Relaxed structures from a DFT study of N(CH3)2 adsorbed on Si-terminated hexagonal MoSi2(10-11)

They can include metastable forms and reference structures, such as a clean host or a free molecule. Learned potentials proposed many of the starting structures, and made any amorphous part.

A slab (C2H6Mo18NSi42), relaxed in rev-vdW-DF2 with the first 27 atoms held:
69
Lattice="10.3614 0 0 -1.1248 10.3002 0 0 0 22.5" pbc="T T F"
Si 4.466 0.665 6
Si 9.451 2.389 6.018
Si 7.545 4.098 6
Si 2.169 5.822 6.018
Si 0.262 7.532 6
Si 5.248 9.255 6.018
Si 1.502 1.751 6.596
Si 4.58 5.184 6.596
Si 7.659 8.617 6.596
Si 7.383 1.099 7.139
Mo 5.476 2.832 7.148
Si 0.1 4.532 7.139
Mo 8.555 6.265 7.148
Si 3.179 7.965 7.139
Mo 1.273 9.699 7.148
Mo 9.818 0.487 7.717
Mo 2.536 3.92 7.717
Mo 5.614 7.354 7.717
Si 3.408 1.566 8.296
Mo 8.417 3.292 8.287
Si 6.487 4.999 8.296
Mo 1.134 6.726 8.287
Si -0.796 8.433 8.296
Mo 4.213 10.159 8.287
Si 0.491 2.657 8.839
Si 3.57 6.09 8.839
Si 6.649 9.524 8.839
Si 1.399 0.366 9.391
Si 6.354 2.104 9.42
Si 4.468 3.804 9.371
Si 9.448 5.542 9.419
Si 7.553 7.238 9.378
Si 2.155 8.974 9.441
Si 8.748 1.473 10.063
Si 1.495 4.902 10.058
Si 4.555 8.34 10.057
Mo 2.344 2.553 10.476
Mo 5.426 5.991 10.483
Mo 8.53 9.424 10.509
Si 4.255 0.826 10.597
Si 7.349 4.26 10.576
Si 0.071 7.717 10.616
Mo 6.689 0.186 11.137
Mo 2.507 7.036 11.146
Mo 9.775 3.624 11.164
Mo 5.266 3.051 11.608
Mo 8.333 6.478 11.627
Si 0.293 1.295 11.744
Mo 1.074 9.941 11.694
Si 3.404 4.709 11.826
Si 6.393 8.121 11.832
Si 7.654 2.398 12.237
Si 0.382 5.783 12.159
Si 3.485 9.24 12.219
Si 8.627 0.052 12.812
Si 3.259 1.789 12.824
Si 1.484 3.448 12.822
Si 6.294 5.151 12.825
Si 4.554 6.867 12.859
Si 8.94 8.501 12.947
N 0.113 9.174 13.781
H 1.209 7.333 13.874
H 0.379 0.758 14.356
C 0.912 8.165 14.523
C -0.164 10.238 14.787
H 1.835 8.643 14.889
H 1.919 0.348 15.14
H 0.344 7.771 15.384
H -0.719 9.818 15.645

A slab (C2H6Mo18NSi42), relaxed in rev-vdW-DF2 with the first 27 atoms held:
69
Lattice="10.3614 0 0 -1.1248 10.3002 0 0 0 22.5" pbc="T T F"
Si 4.466 0.665 6
Si 9.451 2.389 6.018
Si 7.545 4.098 6
Si 2.169 5.822 6.018
Si 0.262 7.532 6
Si 5.248 9.255 6.018
Si 1.502 1.751 6.596
Si 4.58 5.184 6.596
Si 7.659 8.617 6.596
Si 7.383 1.099 7.139
Mo 5.476 2.832 7.148
Si 0.1 4.532 7.139
Mo 8.555 6.265 7.148
Si 3.179 7.965 7.139
Mo 1.273 9.699 7.148
Mo 9.818 0.487 7.717
Mo 2.536 3.92 7.717
Mo 5.614 7.354 7.717
Si 3.408 1.566 8.296
Mo 8.417 3.292 8.287
Si 6.487 4.999 8.296
Mo 1.134 6.726 8.287
Si -0.796 8.433 8.296
Mo 4.213 10.159 8.287
Si 0.491 2.657 8.839
Si 3.57 6.09 8.839
Si 6.649 9.524 8.839
Si 1.388 0.37 9.375
Si 6.36 2.106 9.427
Si 4.469 3.806 9.374
Si 9.443 5.53 9.425
Si 7.552 7.237 9.375
Si 2.161 8.975 9.426
Si 8.758 1.483 10.074
Si 1.49 4.911 10.083
Si 4.554 8.341 10.064
Mo 2.345 2.556 10.479
Mo 5.423 5.988 10.477
Si 0.086 7.687 10.54
Mo 8.501 9.41 10.523
Si 4.272 0.839 10.586
Si 7.356 4.276 10.587
Mo 6.684 0.198 11.172
Mo 9.785 3.637 11.184
Mo 2.508 7.051 11.161
Mo 5.263 3.054 11.615
Mo 8.347 6.493 11.628
Mo 1.055 9.911 11.618
Si 0.332 1.29 11.803
Si 3.392 4.706 11.844
Si 6.433 8.121 11.765
Si 0.396 5.844 12.229
Si 3.451 9.264 12.227
Si 7.651 2.435 12.272
Si 8.719 0.162 12.7
Si 3.232 1.735 12.826
Si 1.495 3.453 12.833
Si 6.293 5.178 12.823
Si 4.556 6.878 12.822
Si -0.857 8.537 12.82
N 8.33 9.542 14.171
H 6.936 7.94 14.358
H 0.571 0.742 14.518
C 7.443 8.678 14.989
C 10.243 0.109 15.087
H 6.69 9.296 15.505
H 9.563 0.745 15.676
H 8.051 8.143 15.735
H -0.658 9.768 15.766

A slab (C2H6Mo18NSi42), relaxed in rev-vdW-DF2 with the first 27 atoms held:
69
Lattice="10.3614 0 0 -1.1248 10.3002 0 0 0 22.5" pbc="T T F"
Si 4.466 0.665 6
Si 9.451 2.389 6.018
Si 7.545 4.098 6
Si 2.169 5.822 6.018
Si 0.262 7.532 6
Si 5.248 9.255 6.018
Si 1.502 1.751 6.596
Si 4.58 5.184 6.596
Si 7.659 8.617 6.596
Si 7.383 1.099 7.139
Mo 5.476 2.832 7.148
Si 0.1 4.532 7.139
Mo 8.555 6.265 7.148
Si 3.179 7.965 7.139
Mo 1.273 9.699 7.148
Mo 9.818 0.487 7.717
Mo 2.536 3.92 7.717
Mo 5.614 7.354 7.717
Si 3.408 1.566 8.296
Mo 8.417 3.292 8.287
Si 6.487 4.999 8.296
Mo 1.134 6.726 8.287
Si -0.796 8.433 8.296
Mo 4.213 10.159 8.287
Si 0.491 2.657 8.839
Si 3.57 6.09 8.839
Si 6.649 9.524 8.839
Si 1.395 0.371 9.375
Si 6.364 2.108 9.426
Si 4.467 3.803 9.375
Si 9.439 5.539 9.427
Si 7.548 7.239 9.374
Si 2.16 8.964 9.425
Si 8.758 1.475 10.064
Si 1.475 4.917 10.073
Si 4.569 8.344 10.083
Si 4.29 0.82 10.54
Mo 2.343 2.544 10.522
Mo 5.424 5.99 10.479
Mo 8.502 9.421 10.478
Si 7.351 4.272 10.586
Si 0.073 7.709 10.587
Mo 6.712 0.184 11.161
Mo 9.763 3.631 11.172
Mo 2.502 7.07 11.184
Mo 5.258 3.044 11.618
Mo 8.342 6.488 11.615
Mo 1.065 9.926 11.628
Si 0.276 1.254 11.765
Si 3.411 4.724 11.802
Si 6.47 8.139 11.844
Si 7.655 2.397 12.228
Si 3.475 9.277 12.229
Si 0.368 5.867 12.273
Si 1.438 3.596 12.7
Si 8.761 0.012 12.822
Si 3.346 1.669 12.819
Si 6.312 5.169 12.826
Si 4.574 6.885 12.833
Si 9.372 8.611 12.823
N 2.175 2.676 14.17
H 0.765 1.086 14.361
H 3.665 4.164 14.516
C 1.286 1.817 14.99
C 2.965 3.542 15.085
H 0.544 2.441 15.515
H 1.893 1.273 15.73
H 2.288 4.19 15.665
H 3.539 2.901 15.773

A slab (C2H6Mo18NSi42), relaxed in rev-vdW-DF2 with the first 27 atoms held:
69
Lattice="10.3614 0 0 -1.1248 10.3002 0 0 0 22.5" pbc="T T F"
Si 4.466 0.665 6
Si 9.451 2.389 6.018
Si 7.545 4.098 6
Si 2.169 5.822 6.018
Si 0.262 7.532 6
Si 5.248 9.255 6.018
Si 1.502 1.751 6.596
Si 4.58 5.184 6.596
Si 7.659 8.617 6.596
Si 7.383 1.099 7.139
Mo 5.476 2.832 7.148
Si 0.1 4.532 7.139
Mo 8.555 6.265 7.148
Si 3.179 7.965 7.139
Mo 1.273 9.699 7.148
Mo 9.818 0.487 7.717
Mo 2.536 3.92 7.717
Mo 5.614 7.354 7.717
Si 3.408 1.566 8.296
Mo 8.417 3.292 8.287
Si 6.487 4.999 8.296
Mo 1.134 6.726 8.287
Si -0.796 8.433 8.296
Mo 4.213 10.159 8.287
Si 0.491 2.657 8.839
Si 3.57 6.09 8.839
Si 6.649 9.524 8.839
Si 1.395 0.371 9.375
Si 6.364 2.108 9.426
Si 4.467 3.803 9.375
Si 9.439 5.539 9.427
Si 7.547 7.239 9.374
Si 2.16 8.964 9.425
Si 8.757 1.475 10.064
Si 1.475 4.916 10.073
Si 4.569 8.344 10.083
Si 4.29 0.82 10.54
Mo 2.343 2.544 10.522
Mo 5.424 5.99 10.479
Mo 8.502 9.421 10.478
Si 7.351 4.272 10.586
Si 0.073 7.709 10.587
Mo 6.712 0.184 11.161
Mo 9.763 3.631 11.172
Mo 2.502 7.07 11.184
Mo 5.258 3.044 11.618
Mo 8.342 6.488 11.615
Mo 1.065 9.926 11.628
Si 0.275 1.254 11.764
Si 3.41 4.723 11.802
Si 6.47 8.139 11.844
Si 7.655 2.397 12.228
Si 3.475 9.277 12.229
Si 0.368 5.867 12.272
Si 1.436 3.594 12.7
Si 8.76 0.012 12.822
Si 3.346 1.669 12.819
Si 6.312 5.169 12.826
Si 4.574 6.885 12.833
Si 9.372 8.611 12.823
N 2.174 2.674 14.17
H 0.776 1.074 14.36
H 3.655 4.17 14.516
C 1.285 1.812 14.989
C 2.961 3.542 15.085
H 0.534 2.433 15.504
H 1.892 1.278 15.737
H 2.282 4.183 15.669
H 3.541 2.902 15.77
